Relaxed structures: R3m InSe(0001) on R-3c Al2O3(0001)

4 cells of InSe(0001) on 3 of Al2O3(0001), with [11-20] along [10-10]; the film is strained by +2.3% and +2.3% in the plane and −1.4% along its normal. The learned potential PET-MAD placed the film on the substrate, for up to three pairs of terminations. DFT then relaxed up to 6 Å on each side of the interface, with the rest of the substrate held and the rest of the film rigid, and the same atoms of each slab alone.

The strained slab of R3m InSe(0001) alone (24 In and 24 Se atoms), relaxed in r2SCAN+rVV10:
48
Lattice="0 8.2256 0 -7.1236 -4.1128 0 0 0 35.84" pbc="T T F"
Se -4.749 0.752 6.99
Se -1.187 2.808 6.99
Se -4.749 4.864 6.99
Se -1.187 6.921 6.99
In -3.561 -1.305 8.211
In 0.001 0.751 8.211
In -3.561 2.808 8.211
In 0.001 4.864 8.211
In -3.564 -1.303 11.008
In -0.002 0.753 11.008
In -3.564 2.81 11.008
In -0.002 4.866 11.008
Se -4.751 0.754 12.224
Se -1.189 2.81 12.224
Se -4.751 4.867 12.224
Se -1.189 6.923 12.224
Se -5.936 -1.301 15.302
Se -2.375 0.756 15.302
Se -5.936 2.812 15.302
Se -2.375 4.869 15.302
In -4.75 0.756 16.522
In -1.188 2.812 16.522
In -4.75 4.869 16.522
In -1.188 6.925 16.522
In -4.751 0.753 19.316
In -1.189 2.809 19.316
In -4.751 4.866 19.316
In -1.189 6.922 19.316
Se -5.938 -1.302 20.536
Se -2.376 0.754 20.536
Se -5.938 2.81 20.536
Se -2.376 4.867 20.536
Se -3.562 -1.301 23.614
Se 0 0.756 23.614
Se -3.562 2.812 23.614
Se 0 4.869 23.614
In -5.937 -1.3 24.834
In -2.375 0.756 24.834
In -5.937 2.812 24.834
In -2.375 4.869 24.834
In -5.935 -1.302 27.628
In -2.373 0.754 27.628
In -5.935 2.81 27.628
In -2.373 4.867 27.628
Se -7.122 -3.357 28.85
Se -3.561 -1.301 28.85
Se -7.122 0.756 28.85
Se -3.561 2.812 28.85
